Relaxed crystal structures

Mg2SnGeP4 (I-4), relaxed in HSE06:
{"group": "I-4", "cell": {"a": 5.823, "c": 11.072}, "sites": [["Mg", "2a", 0, 0, 0], ["Mg", "2c", 0, 0.5, 0.25], ["Sn", "2b", 0, 0, 0.5], ["Ge", "2d", 0, 0.5, 0.75], ["P", "8g", 0.2324, 0.2647, 0.6308]]}

Mg2SnGeN4 (Pc), relaxed in HSE06:
{"group": "Pn", "cell": {"a": 6.722, "b": 5.704, "c": 5.316, "beta": 90.12}, "sites": [["Mg", "2a", 0.623, 0.8416, 0], ["Mg", "2a", 0.8748, 0.3261, 0.0008], ["Sn", "2a", 0.3712, 0.3287, 0.004], ["Ge", "2a", 0.1233, 0.8276, 0.0065], ["N", "2a", 0.1202, 0.8203, 0.3563], ["N", "2a", 0.3925, 0.3201, 0.3924], ["N", "2a", 0.6261, 0.8622, 0.3955], ["N", "2a", 0.8536, 0.326, 0.3958]]}

Cd2GeSiN4 (Pc), relaxed in HSE06:
{"group": "Pn", "cell": {"a": 6.776, "b": 5.499, "c": 5.33, "beta": 89.82}, "sites": [["Cd", "2a", 0.623, 0.8257, 0.99], ["Cd", "2a", 0.8757, 0.3326, 0.9885], ["Si", "2a", 0.3751, 0.3142, -0.0072], ["Ge", "2a", 0.1257, 0.8152, -0.0075], ["N", "2a", 0.0833, 0.7936, 0.3365], ["N", "2a", 0.4089, 0.2921, 0.3169], ["N", "2a", 0.6672, 0.8591, 0.4101], ["N", "2a", 0.8411, 0.3795, 0.4094]]}

Li2CdGeO4 (Pmn21), relaxed in HSE06:
{"group": "Pmn2_1", "cell": {"a": 6.635, "b": 5.478, "c": 5.149}, "sites": [["Li", "4b", 0.2503, 0.3307, 0.995], ["Cd", "2a", 0.5, 0.8212, 0.991], ["Ge", "2a", 0, 0.8143, 0.0007], ["O", "4b", 0.2133, 0.666, 0.8744], ["O", "2a", 0, 0.1278, 0.9185], ["O", "2a", 0.5, 0.2024, 0.8418]]}

Na2ZnGeO4 (Pc), relaxed in HSE06:
{"group": "Pn", "cell": {"a": 7.104, "b": 5.626, "c": 5.362, "beta": 89.87}, "sites": [["Na", "2a", 0.623, 0.8231, 0.995], ["Na", "2a", 0.8782, 0.3257, 0.9929], ["Ge", "2a", 0.3758, 0.3153, 0.0078], ["Zn", "2a", 0.1285, 0.8143, 0.0041], ["O", "2a", 0.081, 0.7946, 0.3665], ["O", "2a", 0.4019, 0.2944, 0.333], ["O", "2a", 0.6736, 0.8469, 0.4224], ["O", "2a", 0.8494, 0.3835, 0.4245]]}

K2CdGeO4 (Pc), relaxed in HSE06:
{"group": "Pn", "cell": {"a": 8.099, "b": 5.948, "c": 5.804, "beta": 89.79}, "sites": [["K", "2a", 0.623, 0.7982, 0.99], ["K", "2a", 0.8776, 0.3029, 0.9838], ["Ge", "2a", 0.3758, 0.3031, 0.0063], ["Cd", "2a", 0.1275, 0.7976, 0.0007], ["O", "2a", 0.0575, 0.7835, 0.3652], ["O", "2a", 0.4086, 0.2804, 0.3055], ["O", "2a", 0.6972, 0.8515, 0.4361], ["O", "2a", 0.8409, 0.4123, 0.435]]}

Li2CdGeO4 (I-42m), relaxed in HSE06:
{"group": "I-42m", "cell": {"a": 4.743, "c": 8.213}, "sites": [["Li", "4d", 0, 0.5, 0.25], ["Cd", "2b", 0, 0, 0.5], ["Ge", "2a", 0, 0, 0], ["O", "8i", 0.212, 0.212, 0.1264]]}

Li2HgGeO4 (I-42m), relaxed in HSE06:
{"group": "I-42m", "cell": {"a": 4.774, "c": 8.318}, "sites": [["Li", "4d", 0, 0.5, 0.25], ["Hg", "2b", 0, 0, 0.5], ["Ge", "2a", 0, 0, 0], ["O", "8i", 0.2078, 0.2078, 0.1279]]}

Y2GeO4S (Pbcm), relaxed in HSE06:
{"group": "Pbcm", "cell": {"a": 6.153, "b": 6.969, "c": 10.838}, "sites": [["Y", "4d", 0.161, 0.0222, 0.25], ["Y", "4c", 0.6087, 0.25, 0], ["Ge", "4c", 0.1142, 0.25, 0], ["S", "4d", 0.4539, 0.328, 0.25], ["O", "8e", 0.941, 0.2526, 0.1273], ["O", "8e", 0.2901, 0.0606, 0.0348]]}

La2GeO4S (Pbcm), relaxed in HSE06:
{"group": "Pbcm", "cell": {"a": 6.454, "b": 7.379, "c": 11.343}, "sites": [["La", "4d", 0.1542, 0.0321, 0.25], ["La", "4c", 0.6136, 0.25, 0], ["Ge", "4c", 0.1189, 0.25, 0], ["S", "4d", 0.4691, 0.3246, 0.25], ["O", "8e", 0.9548, 0.2628, 0.1227], ["O", "8e", 0.2843, 0.068, 0.0328]]}

SnGeO2F4 (P-1), relaxed in HSE06:
{"group": "P-1", "cell": {"a": 5.278, "b": 5.245, "c": 5.514, "alpha": 55.33, "beta": 55.46, "gamma": 60.39}, "sites": [["Sn", "1a", 0, 0, 0], ["Ge", "1h", 0.5, 0.5, 0.5], ["O", "2i", 0.3779, 0.1486, 0.7354], ["F", "2i", 0.7473, 0.3776, 0.1421], ["F", "2i", 0.1464, 0.7284, 0.3774]]}

Na2ZnGeO4 (I-4), relaxed in HSE06:
{"group": "I-4", "cell": {"a": 5.112, "c": 8.104}, "sites": [["Na", "2a", 0, 0, 0], ["Na", "2c", 0, 0.5, 0.25], ["Zn", "2b", 0, 0, 0.5], ["Ge", "2d", 0, 0.5, 0.75], ["O", "8g", 0.1758, 0.272, 0.631]]}
